Relaxed structures from a DFT study of interstitial Ir in Si (Fd-3m)

They can include metastable forms, forms that only their symmetry keeps from distorting, and reference structures, such as a clean host or a free molecule. Many lattices were held, and may come from another functional. Learned potentials proposed many of the starting structures, and made any amorphous part.

A supercell with the defect (1 Ir and 216 Si atoms, charge -1), relaxed in r2SCAN:
217
Lattice="16.3327 0 0 0 0 16.3327 0 -16.3327 0" pbc="T T T"
Si 8.892 -12.789 0.635
Si 0.678 -15.652 0.681
Si 5.986 -15.701 0.65
Si 11.577 -15.649 0.687
Si 3.381 -12.917 0.684
Si 14.284 -12.929 0.685
Si 0.672 -10.202 0.682
Si 6.111 -10.187 0.683
Si 11.583 -10.201 0.679
Si 3.396 -7.478 0.682
Si 8.846 -7.485 0.681
Si 14.295 -7.482 0.68
Si 0.677 -4.766 0.68
Si 6.123 -4.758 0.684
Si 11.573 -4.769 0.679
Si 3.399 -2.052 0.677
Si 8.842 -2.052 0.685
Si 14.296 -2.046 0.679
Ir 7.875 -14.673 1.652
Si 4.711 -14.303 2.031
Si 10.244 -14.28 2.039
Si 15.65 -14.29 2.043
Si 2.03 -11.559 2.044
Si 7.499 -11.518 2.029
Si 4.754 -8.834 2.044
Si 10.211 -8.845 2.039
Si 15.649 -8.843 2.044
Si 2.037 -6.122 2.043
Si 7.485 -6.122 2.042
Si 12.934 -6.126 2.04
Si 10.21 -3.411 2.033
Si 15.654 -3.405 2.04
Si 2.042 -0.682 2.039
Si 7.482 -0.718 2.044
Si 12.939 -0.682 2.032
Si 12.924 -11.57 2.053
Si 4.764 -3.396 2.051
Si 3.379 -15.65 3.418
Si 14.285 -15.649 3.405
Si 6.177 -12.984 3.351
Si 0.675 -12.927 3.406
Si 11.549 -12.923 3.412
Si 3.414 -10.219 3.404
Si 8.845 -10.186 3.416
Si 14.29 -10.207 3.403
Si 0.687 -7.493 3.403
Si 6.122 -7.48 3.406
Si 11.569 -7.484 3.401
Si 3.4 -4.763 3.401
Si 8.843 -4.758 3.404
Si 14.3 -4.772 3.402
Si 11.59 -2.063 3.386
Si 0.679 -2.041 3.4
Si 6.118 -2.025 3.41
Si 8.876 -15.701 3.542
Si 4.797 -11.603 4.731
Si 2.029 -14.288 4.775
Si 7.497 -14.303 4.818
Si 12.925 -14.281 4.764
Si 10.197 -11.56 4.772
Si 15.649 -11.566 4.767
Si 2.05 -8.855 4.762
Si 7.484 -8.834 4.773
Si 12.928 -8.847 4.764
Si 4.762 -6.119 4.765
Si 10.205 -6.122 4.762
Si 15.659 -6.132 4.763
Si 2.042 -3.4 4.763
Si 7.477 -3.396 4.764
Si 12.941 -3.412 4.762
Si 4.757 -0.67 4.771
Si 10.258 -0.726 4.783
Si 15.651 -0.677 4.761
Si 0.672 -15.651 6.132
Si 6.109 -15.65 6.149
Si 11.582 -15.654 6.131
Si 3.412 -12.928 6.115
Si 8.845 -12.917 6.148
Si 14.29 -12.932 6.128
Si 0.682 -10.208 6.124
Si 6.123 -10.219 6.114
Si 11.564 -10.205 6.129
Si 3.404 -7.488 6.124
Si 8.845 -7.478 6.132
Si 14.291 -7.488 6.124
Si 0.682 -4.764 6.124
Si 6.126 -4.763 6.127
Si 11.569 -4.765 6.124
Si 8.851 -2.052 6.129
Si 3.4 -2.037 6.127
Si 14.293 -2.042 6.124
Si 4.752 -14.288 7.499
Si 10.21 -14.293 7.487
Si 15.649 -14.289 7.491
Si 2.049 -11.569 7.479
Si 7.483 -11.558 7.498
Si 12.928 -11.569 7.486
Si 4.766 -8.854 7.477
Si 10.206 -8.842 7.49
Si 15.654 -8.847 7.485
Si 2.043 -6.125 7.484
Si 7.484 -6.122 7.49
Si 12.931 -6.125 7.485
Si 4.765 -3.4 7.486
Si 10.209 -3.408 7.491
Si 15.653 -3.403 7.485
Si 2.038 -0.679 7.489
Si 7.489 -0.682 7.486
Si 12.938 -0.68 7.491
Si 8.847 -15.652 8.849
Si 0.685 -12.93 8.842
Si 11.568 -12.932 8.85
Si 3.403 -10.208 8.845
Si 14.292 -10.209 8.846
Si 0.681 -7.486 8.847
Si 6.125 -7.493 8.841
Si 11.569 -7.483 8.85
Si 3.403 -4.764 8.845
Si 14.291 -4.764 8.847
Si 0.679 -2.043 8.849
Si 6.127 -2.041 8.849
Si 11.571 -2.044 8.846
Si 3.395 -15.651 8.855
Si 14.294 -15.653 8.851
Si 6.121 -12.927 8.853
Si 8.845 -10.202 8.856
Si 8.847 -4.766 8.85
Si 2.036 -14.289 10.211
Si 7.485 -14.29 10.21
Si 12.933 -14.292 10.207
Si 4.761 -11.566 10.212
Si 10.205 -11.571 10.211
Si 15.658 -11.569 10.202
Si 2.043 -8.847 10.207
Si 7.484 -8.843 10.211
Si 12.931 -8.847 10.207
Si 4.764 -6.132 10.2
Si 10.209 -6.121 10.21
Si 15.653 -6.125 10.207
Si 2.043 -3.403 10.207
Si 7.487 -3.405 10.206
Si 12.931 -3.403 10.209
Si 4.766 -0.677 10.209
Si 10.211 -0.682 10.205
Si 15.65 -0.682 10.21
Si 0.676 -15.653 11.566
Si 11.573 -15.654 11.564
Si 6.123 -15.649 11.575
Si 3.399 -12.932 11.57
Si 8.842 -12.929 11.576
Si 14.298 -12.93 11.562
Si 0.682 -10.209 11.569
Si 6.125 -10.207 11.57
Si 11.569 -10.209 11.568
Si 3.403 -7.488 11.569
Si 8.847 -7.481 11.565
Si 14.291 -7.486 11.569
Si 0.68 -4.764 11.569
Si 6.125 -4.772 11.561
Si 11.568 -4.76 11.573
Si 3.404 -2.042 11.567
Si 8.848 -2.046 11.564
Si 14.288 -2.042 11.572
Si 4.763 -14.281 12.934
Si 10.209 -14.3 12.922
Si 15.653 -14.292 12.927
Si 2.041 -11.569 12.932
Si 7.475 -11.571 12.937
Si 12.939 -11.57 12.921
Si 4.764 -8.847 12.932
Si 10.207 -8.84 12.921
Si 15.653 -8.847 12.929
Si 2.043 -6.125 12.929
Si 7.487 -6.126 12.926
Si 12.93 -6.123 12.93
Si 4.765 -3.412 12.92
Si 10.209 -3.398 12.934
Si 15.651 -3.403 12.93
Si 2.036 -0.68 12.922
Si 7.495 -0.682 12.921
Si 12.926 -0.681 12.934
Si 3.395 -15.654 14.278
Si 14.295 -15.654 14.288
Si 8.841 -15.649 14.282
Si 0.678 -12.932 14.292
Si 6.115 -12.924 14.311
Si 11.588 -12.947 14.272
Si 3.399 -10.205 14.296
Si 8.848 -10.201 14.277
Si 14.292 -10.209 14.291
Si 0.678 -7.483 14.291
Si 6.126 -7.484 14.292
Si 11.571 -7.488 14.289
Si 3.403 -4.765 14.291
Si 8.848 -4.769 14.287
Si 14.287 -4.76 14.292
Si 6.141 -2.062 14.27
Si 0.682 -2.044 14.289
Si 11.557 -2.029 14.304
Si 7.488 -14.281 15.616
Si 10.259 -11.542 15.601
Si 7.488 -8.846 15.65
Si 10.211 -6.127 15.649
Si 7.495 -3.411 15.65
Si 4.744 -0.726 15.602
Si 15.655 -0.682 15.649
Si 2.041 -14.293 15.65
Si 12.938 -14.3 15.652
Si 4.756 -11.561 15.663
Si 15.65 -11.571 15.655
Si 2.037 -8.842 15.654
Si 12.939 -8.84 15.653
Si 4.765 -6.122 15.655
Si 15.65 -6.121 15.651
Si 2.036 -3.408 15.652
Si 12.926 -3.398 15.651
Si 10.194 -0.667 15.666
